Relaxed structures: P-3m1 SrMg2N2(0001) on P63mc ZnO(10-10)

3 cells of SrMg2N2(0001) on 2 of ZnO(10-10), with [01-10] along [1-21-3]; the film is strained by +3.6% and −3.7% in the plane and +0.3% along its normal. The learned potential PET-MAD placed the film on the substrate, for up to three pairs of terminations. DFT then relaxed up to 6 Å on each side of the interface, with the rest of the substrate held and the rest of the film rigid, and the same atoms of each slab alone.

The interface (18 Mg, 18 N, 32 O, 9 Sr and 32 Zn atoms), relaxed in r2SCAN+rVV10:
109
Lattice="3.232 5.2019 0 -3.232 5.2019 0 0 0 53.76" pbc="T T F"
O -1.619 3.217 7.059
O 1.613 3.217 7.059
Zn -1.623 5.027 7.383
Zn 1.609 5.027 7.383
Zn -0.003 2.608 7.861
Zn -0.003 7.809 7.861
O -0.007 0.644 7.988
O -0.007 5.846 7.988
O -0.001 3.235 9.818
O -0.001 8.436 9.818
Zn -0.002 5.194 9.89
Zn -0.002 10.396 9.89
Zn -1.617 2.624 10.735
Zn 1.615 2.625 10.735
O -1.617 5.846 10.767
O 1.615 5.846 10.767
O -1.616 3.228 12.621
O 1.616 3.228 12.621
Zn -1.616 5.204 12.621
Zn 1.616 5.204 12.621
O 0 0.627 13.554
Zn 0 2.603 13.554
O 0 5.829 13.554
Zn 0 7.805 13.554
Zn 0 0.002 15.42
O 0 3.228 15.42
Zn 0 5.204 15.42
O 0 8.43 15.42
Zn -1.616 2.603 16.353
Zn 1.616 2.603 16.353
O -1.616 5.829 16.353
O 1.616 5.829 16.353
O -1.616 3.228 18.219
O 1.616 3.228 18.219
Zn -1.616 5.204 18.219
Zn 1.616 5.204 18.219
O 0 0.627 19.152
Zn 0 2.603 19.152
O 0 5.829 19.152
Zn 0 7.805 19.152
Zn 0 0.002 21.018
O 0 3.228 21.018
Zn 0 5.204 21.018
O 0 8.43 21.018
Zn -1.616 2.603 21.951
Zn 1.616 2.603 21.951
O -1.616 5.829 21.951
O 1.616 5.829 21.951
O -1.606 3.192 23.83
Zn -1.639 5.16 23.763
Zn 1.576 5.171 23.805
O 1.652 3.197 23.86
O -0.017 0.586 24.674
O -0.049 5.82 24.682
Zn 0.02 2.555 24.752
Zn 0.04 7.776 24.824
Zn -3.161 5.122 26.495
Zn -0.304 5.137 26.492
O -0.082 3.159 26.625
O 0.266 8.355 26.766
O 1.49 5.36 27.251
O -1.743 6.084 27.412
Zn 1.692 2.983 27.541
Zn 1.843 7.273 27.59
Mg 0.868 5.124 29.151
Mg -2.375 6.55 29.263
Mg 0.693 8.707 29.327
N 1.822 3.285 29.661
N 1.857 6.928 29.676
N -1.477 5.031 30.282
Sr -0.277 3.296 31.545
Sr -0.317 6.786 31.655
Sr 2.916 5.063 31.774
N 0.693 5.062 33.433
N 0.669 1.582 33.457
N 0.649 8.523 33.464
Mg 1.767 3.309 34.018
Mg -1.428 5.039 33.984
Mg 1.781 6.815 34.015
Mg 0.65 1.587 35.665
Mg 0.65 5.055 35.665
Mg 0.65 8.523 35.665
N 1.763 3.321 36.228
N -1.469 5.055 36.228
N 1.763 6.789 36.228
Sr -0.406 3.322 38.014
Sr 2.826 5.056 38.014
Sr -0.406 6.79 38.014
N 0.657 1.588 39.801
N 0.657 5.056 39.801
N 0.657 8.524 39.801
Mg 1.771 3.322 40.362
Mg -1.461 5.056 40.362
Mg 1.771 6.79 40.362
Mg 0.65 1.587 42.017
Mg 0.65 5.055 42.017
Mg 0.65 8.523 42.017
N 1.758 3.321 42.57
N -1.474 5.055 42.57
N 1.758 6.789 42.57
Sr -0.459 3.323 44.364
Sr 2.773 5.057 44.364
Sr -0.459 6.791 44.364
N 0.572 1.586 46.139
N 0.572 5.054 46.139
N 0.572 8.522 46.139
Mg 1.648 3.321 46.726
Mg -1.584 5.055 46.726
Mg 1.648 6.789 46.726

The strained slab of P-3m1 SrMg2N2(0001) alone (18 Mg, 18 N and 9 Sr atoms), relaxed in r2SCAN+rVV10:
45
Lattice="3.232 5.2019 0 -3.232 5.2019 0 0 0 30.72" pbc="T T F"
Mg 0.764 1.579 6.654
Mg 0.763 5.046 6.655
Mg 0.764 8.514 6.654
N 1.839 3.313 7.245
N -1.392 5.046 7.245
N 1.84 6.78 7.245
Sr -0.353 3.314 9.01
Sr 2.88 5.048 9.006
Sr -0.354 6.782 9.009
N 0.657 1.581 10.793
N 0.656 5.049 10.793
N 0.657 8.517 10.793
Mg 1.765 3.315 11.356
Mg -1.468 5.049 11.356
Mg 1.764 6.782 11.356
Mg 0.631 1.581 13.011
Mg 0.631 5.049 13.011
Mg 0.631 8.517 13.011
N 1.744 3.315 13.574
N -1.488 5.049 13.574
N 1.744 6.783 13.574
Sr -0.425 3.316 15.359
Sr 2.807 5.05 15.359
Sr -0.425 6.784 15.359
N 0.639 1.582 17.147
N 0.639 5.05 17.147
N 0.639 8.518 17.147
Mg 1.752 3.316 17.708
Mg -1.48 5.05 17.708
Mg 1.752 6.784 17.708
Mg 0.631 1.581 19.363
Mg 0.631 5.049 19.363
Mg 0.631 8.517 19.363
N 1.739 3.315 19.916
N -1.493 5.049 19.916
N 1.739 6.783 19.916
Sr -0.478 3.317 21.71
Sr 2.754 5.051 21.71
Sr -0.478 6.785 21.71
N 0.554 1.581 23.485
N 0.554 5.048 23.485
N 0.554 8.516 23.485
Mg 1.63 3.316 24.072
Mg -1.602 5.05 24.072
Mg 1.63 6.784 24.072
